Relaxed surfaces of Co4Mn2InSn (R-3m)

Miller indices refer to the conventional cell with roughly a = 4.2 Å, c = 20.6 Å. A slab's termination, or an adsorbate's site, needn't be the most stable one. Unless it was free, the lattice is the bulk crystal's, which may come from another functional.

A (10-11) slab (24 Co, 6 In, 12 Mn and 6 Sn atoms, net moment 75.4 μB), relaxed in r2SCAN:
48
Lattice="7.3066 0 0 2.432 8.0724 0 0 0 25.125" pbc="T T F"
In 2.772 7.982 6.907
Co 8.331 4.095 7.661
Co 5.318 0.593 7.781
Mn 2.435 1.514 8.107
Mn 3.558 5.487 8.13
Co 7.259 2.056 8.421
Co 8.548 6.406 8.429
Sn 4.91 3.008 8.837
Sn 6.074 6.889 8.861
Co 2.433 3.673 9.336
Co 3.682 7.692 9.348
Mn 7.285 4.41 9.866
Mn 6.149 0.351 10.045
Co 3.704 1.091 10.241
Co 4.863 5.129 10.283
In 1.209 1.833 10.742
In 2.418 5.882 10.785
Co 6.054 2.587 11.185
Co 7.27 6.607 11.197
Mn 3.65 3.299 11.652
Mn 4.87 7.338 11.65
Co 8.504 4.033 12.109
Co 0.011 0.008 12.174
Sn 4.869 0.734 12.562
Sn 6.085 4.77 12.562
Co 2.421 1.46 12.951
Co 3.667 5.508 13.016
Mn 7.3 2.203 13.474
Mn 8.521 6.242 13.473
Co 4.901 2.934 13.928
Co 6.117 6.954 13.94
In 2.446 3.659 14.34
In 3.655 7.708 14.383
Co 7.307 4.412 14.842
Co 6.034 0.377 14.884
Mn 3.59 1.117 15.08
Mn 4.885 5.131 15.259
Co 1.182 1.849 15.777
Co 2.431 5.868 15.789
Sn 6.097 2.652 16.264
Sn 7.261 6.533 16.287
Co 3.623 3.135 16.696
Co 4.911 7.485 16.704
Mn 1.306 4.054 16.995
Mn 2.429 8.027 17.018
Co 4.42 0.876 17.344
Co 3.84 5.446 17.464
In 2.092 1.559 18.218

A (10-11) slab (12 Co, 3 In, 6 Mn and 3 Sn atoms, net moment 36.9 μB), relaxed in r2SCAN with the first 10 atoms held:
24
Lattice="4.2154 0 0 -2.1077 6.996 0 0 0 24.6733" pbc="T T F"
In 0 0 10.313
Co 2.108 4.439 10.765
Mn 2.108 1.902 11.213
Co 0 6.344 11.664
Sn 0 3.815 12.111
Co 0 1.287 12.557
Mn 2.108 5.729 13.009
Co 2.108 3.192 13.457
In 2.108 0.635 13.908
Co 0 5.074 14.36
Co 0 6.327 7.106
Mn 0 1.207 7.632
Co 2.108 5.75 7.995
Sn 2.108 3.215 8.445
Co 2.108 0.667 8.873
Mn 0 5.088 9.458
Co 0 2.559 9.827
Mn 0 2.512 14.774
Co 2.108 6.958 15.265
Sn 2.108 4.451 15.756
Co 2.108 1.952 16.26
Mn 0 6.348 16.502
Co 0 3.606 16.952
In 0 1.086 17.551

A (11-20) slab (20 Co, 5 In, 10 Mn and 5 Sn atoms, net moment 60 μB), relaxed in r2SCAN:
40
Lattice="7.3013 0 0 2.4338 6.8893 0 0 0 22.7708" pbc="T T F"
In 0 0 7.014
Co 4.825 0.843 7.118
Co 7.337 2.62 7.147
Sn 4.868 3.445 7.068
Co 2.398 4.27 7.147
Co 4.91 6.047 7.118
Mn 2.43 1.714 7.308
Mn 7.305 5.175 7.308
Co 1.186 0.857 9.241
Mn 6.084 1.71 9.248
Mn 3.651 5.179 9.248
Co 8.549 6.032 9.241
In 3.651 0 9.302
Co 3.673 2.616 9.258
Sn 1.217 3.445 9.315
Co 6.062 4.273 9.258
In 0 0 11.385
Co 4.884 0.886 11.385
Mn 2.436 1.711 11.385
Co 7.286 2.584 11.385
Sn 4.868 3.445 11.385
Co 2.449 4.306 11.385
Mn 7.299 5.178 11.385
Co 4.851 6.003 11.385
In 3.651 0 13.469
Co 1.186 0.857 13.53
Mn 6.084 1.71 13.523
Co 3.673 2.616 13.513
Sn 1.217 3.445 13.456
Co 6.062 4.273 13.513
Mn 3.651 5.179 13.523
Co 8.549 6.032 13.53
Mn 2.43 1.714 15.462
Mn 7.305 5.175 15.462
Co 7.337 2.62 15.623
Co 2.398 4.27 15.623
Co 4.825 0.843 15.653
Sn 4.868 3.445 15.702
Co 4.91 6.047 15.653
In 0 0 15.757

A (01-18) slab (20 Co, 5 In, 10 Mn and 5 Sn atoms, net moment 59.8 μB), relaxed in r2SCAN:
40
Lattice="4.2154 0 0 0 11.9262 0 0 0 22.8021" pbc="T T F"
In 2.108 8.962 7.033
Sn 2.108 2.984 7.079
Co 0 4.515 7.13
Co 0 7.409 7.132
Co 0 1.46 7.162
Co 0 10.507 7.167
Mn 2.108 0.003 7.316
Mn 2.108 5.977 7.331
Sn 0 0.005 9.329
Co 2.108 1.517 9.261
Mn 0 2.994 9.274
Co 2.108 4.442 9.258
In 0 5.978 9.317
Co 2.108 7.511 9.27
Mn 0 8.952 9.254
Co 2.108 10.423 9.274
Mn 2.108 0.013 11.412
Co 0 1.507 11.39
In 2.108 2.993 11.401
Co 0 4.478 11.412
Mn 2.108 5.973 11.39
Co 0 7.497 11.411
Sn 2.108 8.956 11.401
Co 0 10.415 11.391
In 0 0.007 13.485
Co 2.108 1.543 13.544
Mn 0 2.992 13.528
Co 2.108 4.469 13.541
Sn 0 5.981 13.473
Co 2.108 7.489 13.528
Mn 0 8.96 13.548
Co 2.108 10.401 13.532
Mn 2.108 0.009 15.471
Mn 2.108 5.983 15.486
Co 0 4.526 15.64
Co 0 7.405 15.635
Co 0 1.471 15.672
Sn 2.108 3.002 15.723
Co 0 10.503 15.67
In 2.108 8.95 15.769

A (11-23) slab (48 Co, 12 In, 24 Mn and 12 Sn atoms, net moment 146.9 μB), relaxed in r2SCAN:
96
Lattice="7.3066 0 0 2.432 14.3986 0 0 0 26.4329" pbc="T T F"
In 9.585 14.041 6.998
Co 1.116 1.84 7.587
Co 8.51 7.27 7.581
Mn 2.37 4.497 7.763
Mn 3.777 11.741 7.796
Co 3.531 6.736 7.931
Sn 3.768 1.803 8.034
Sn 4.784 9.023 8.041
Co 4.747 14.028 7.963
Co 4.772 4.154 8.359
Co 6.083 11.224 8.493
Co 6.246 1.386 8.75
Mn 6.065 6.405 8.709
Mn 7.273 13.552 8.73
Co 7.251 8.696 8.865
In 8.597 10.885 9.015
In 7.259 3.742 9.063
Co 1.225 5.997 9.382
Co 2.456 13.134 9.435
Mn 2.437 8.266 9.707
Mn 1.22 0.968 9.841
Co 2.425 3.239 9.887
Co 3.684 10.483 9.948
Sn 3.651 5.537 10.24
Sn 4.89 12.752 10.249
Co 3.652 0.64 10.398
Co 4.846 7.856 10.4
Mn 4.887 2.876 10.651
Mn 6.078 10.101 10.736
Co 6.092 5.137 10.906
Co 7.334 12.312 10.908
In 6.093 0.217 11.177
In 7.291 7.412 11.221
Co 7.318 2.492 11.425
Co 8.529 9.69 11.397
Mn 1.204 4.718 11.678
Mn 2.421 11.921 11.706
Co 2.44 6.998 11.95
Co 3.66 14.179 12.007
Sn 2.442 2.061 12.193
Sn 3.642 9.258 12.223
Co 3.644 4.309 12.456
Co 4.854 11.51 12.49
Mn 4.885 6.579 12.717
Mn 6.114 13.776 12.716
Co 4.859 1.642 12.956
Co 6.065 8.857 12.97
In 6.083 3.907 13.21
In 7.314 11.107 13.223
Co 7.332 6.158 13.463
Co 8.538 13.373 13.477
Mn 7.283 1.239 13.717
Mn 8.512 8.436 13.716
Co 1.236 3.505 13.943
Co 2.446 10.706 13.977
Sn 2.448 5.757 14.21
Sn 3.648 12.954 14.24
Co 2.43 0.836 14.426
Co 3.651 8.017 14.483
Mn 3.669 3.093 14.727
Mn 4.886 10.297 14.755
Co 4.868 5.324 15.036
Co 6.079 12.523 15.008
In 6.106 7.602 15.212
In 4.872 0.399 15.256
Co 6.063 2.703 15.524
Co 7.305 9.878 15.527
Mn 7.319 4.914 15.697
Mn 8.511 12.138 15.782
Co 1.245 7.158 16.033
Co 2.438 14.375 16.035
Sn 1.201 2.263 16.184
Sn 2.439 9.478 16.193
Co 2.406 4.532 16.485
Co 3.665 11.776 16.546
Mn 4.871 14.047 16.591
Mn 3.653 6.748 16.726
Co 3.634 1.881 16.998
Co 4.865 9.018 17.051
In 4.8 4.13 17.418
In 6.138 11.273 17.37
Co 6.147 6.319 17.568
Mn 6.125 1.463 17.703
Mn 7.332 8.609 17.724
Co 7.152 13.629 17.683
Co 7.314 3.791 17.94
Co 8.625 10.861 18.074
Sn 1.307 5.991 18.391
Sn 2.323 13.212 18.399
Co 1.344 0.986 18.469
Co 2.56 8.279 18.502
Mn 2.314 3.274 18.637
Mn 3.721 10.518 18.67
Co 4.974 13.175 18.846
Co 4.887 7.744 18.851
In 3.812 0.973 19.435

A (01-15) slab (32 Co, 8 In, 16 Mn and 8 Sn atoms, net moment 98.3 μB), relaxed in r2SCAN with the first 24 atoms held:
64
Lattice="8.4308 0 0 2.1077 9.1915 0 0 0 24.9539" pbc="T T F"
Mn 4.215 3.877 10.594
Mn 8.431 3.877 10.594
Co 2.108 2.412 10.924
Co 6.323 2.412 10.924
Sn 4.215 0.971 11.274
Sn 8.431 0.971 11.274
Co 4.215 8.721 11.625
Co 8.431 8.721 11.625
Mn 2.108 7.256 11.955
Mn 6.323 7.256 11.955
Co 4.215 5.822 12.311
Co 8.431 5.822 12.311
In 2.108 4.358 12.643
In 6.323 4.358 12.643
Co 4.215 2.895 12.974
Co 8.431 2.895 12.974
Mn 2.108 1.461 13.33
Mn 6.323 1.461 13.33
Co 2.108 9.187 13.66
Co 6.323 9.187 13.66
Sn 4.215 7.746 14.011
Sn 8.431 7.746 14.011
Co 2.108 6.305 14.361
Co 6.323 6.305 14.361
In 2.107 9.152 7.116
In 6.323 9.151 7.117
Co 4.215 7.605 7.464
Co 8.431 7.605 7.464
Mn 2.107 6.283 8.011
Mn 6.324 6.283 8.011
Co 4.215 4.827 8.163
Co 8.431 4.826 8.167
Sn 2.108 3.37 8.468
Sn 6.324 3.37 8.471
Co 4.215 1.961 8.825
Co 8.432 1.961 8.826
Mn 2.108 0.448 9.237
Mn 6.324 0.449 9.236
Co 2.108 8.248 9.547
Co 6.324 8.248 9.547
In 4.216 6.765 9.935
In 8.432 6.765 9.935
Co 2.108 5.283 10.247
Co 6.325 5.285 10.248
Mn 8.411 4.922 14.624
Mn 4.216 4.842 14.682
Co 6.382 3.458 15.075
In 4.238 1.982 15.306
Co 2.022 3.471 15.256
In 8.398 1.827 15.458
Co 2.162 0.438 15.748
Mn 6.291 8.159 15.942
Co 6.216 0.362 16.014
Mn 2.166 8.242 16.042
Co 4.266 6.784 16.428
Co 8.434 6.916 16.472
Co 8.596 3.985 16.863
Sn 6.367 5.408 16.874
Sn 2.154 5.553 16.95
Co 4.188 3.925 17.057
Mn 2.28 2.21 17.444
Mn 6.352 2.602 17.375
Co 4.493 0.828 17.632
Co 4.636 8.684 17.755

A (10-17) slab (40 Co, 10 In, 20 Mn and 10 Sn atoms, net moment 123.4 μB), relaxed in r2SCAN with the first 30 atoms held:
80
Lattice="8.4308 0 0 -2.1077 10.9555 0 0 0 25.8185" pbc="T T F"
Mn 2.108 0.414 10.883
Mn 6.323 0.414 10.883
Co 0 4.884 11.162
Co 4.215 4.884 11.162
Sn 2.108 9.337 11.462
Sn 6.323 9.337 11.462
Co 2.108 2.834 11.761
Co 6.323 2.834 11.761
Mn 0 7.304 12.04
Mn 4.215 7.304 12.04
Co 0 0.807 12.333
Co 4.215 0.807 12.333
In 2.108 5.279 12.61
In 6.323 5.279 12.61
Co 0 9.75 12.886
Co 4.215 9.75 12.886
Mn 0 3.253 13.179
Mn 4.215 3.253 13.179
Co 2.108 7.723 13.458
Co 6.323 7.723 13.458
Sn 2.108 1.22 13.757
Sn 6.323 1.22 13.757
Co 0 5.673 14.057
Co 4.215 5.673 14.057
Mn 2.108 10.143 14.336
Mn 6.323 10.143 14.336
Co 2.108 3.646 14.629
Co 6.323 3.646 14.629
In 0 8.117 14.905
In 4.215 8.117 14.905
Co 2.124 3.586 7.244
Co 6.309 3.601 7.249
Co 0.001 8.128 7.194
Mn -0.007 1.684 7.496
Mn 4.223 1.692 7.495
In 0.001 10.6 7.844
In 4.214 10.542 7.964
Co 0.006 4.024 8.223
Co 4.211 4.041 8.243
Mn 2.077 8.556 8.662
Mn 6.353 8.558 8.659
Co 2.108 2.043 8.823
Co 6.323 2.043 8.819
Sn 0.001 6.449 9.127
Sn 4.213 6.486 9.093
Co -2.095 10.946 9.414
Co 2.094 10.947 9.414
Mn 2.112 4.462 9.792
Mn 6.319 4.464 9.789
Co 0 8.926 9.998
Co 4.215 8.907 9.978
In 0.001 2.425 10.343
In 4.215 2.423 10.346
Co 2.114 6.915 10.577
Co 6.316 6.915 10.574
Co 0.011 1.611 15.21
Co 4.205 1.615 15.218
Mn 2.109 6.087 15.496
Mn 6.322 6.116 15.471
Co 0 10.557 15.823
Co 4.214 10.571 15.822
Sn 0.036 4.1 16.006
Sn 4.182 4.112 16.006
Co 2.112 8.547 16.422
Co 6.319 8.561 16.406
Mn 6.332 2.04 16.462
Mn 2.099 2.001 16.603
Co -0.038 6.445 17.005
Co 4.255 6.464 17.004
In 0.023 0.061 17.393
In 4.19 0.058 17.39
Co 2.116 4.225 17.61
Co 6.32 4.245 17.683
Mn -0.006 8.865 17.696
Mn 4.22 8.884 17.718
Co -0.134 2.69 18.058
Co 4.35 2.692 18.051
Sn 2.108 6.808 18.335
Sn 6.325 6.897 18.409
Co 6.322 1.376 18.718
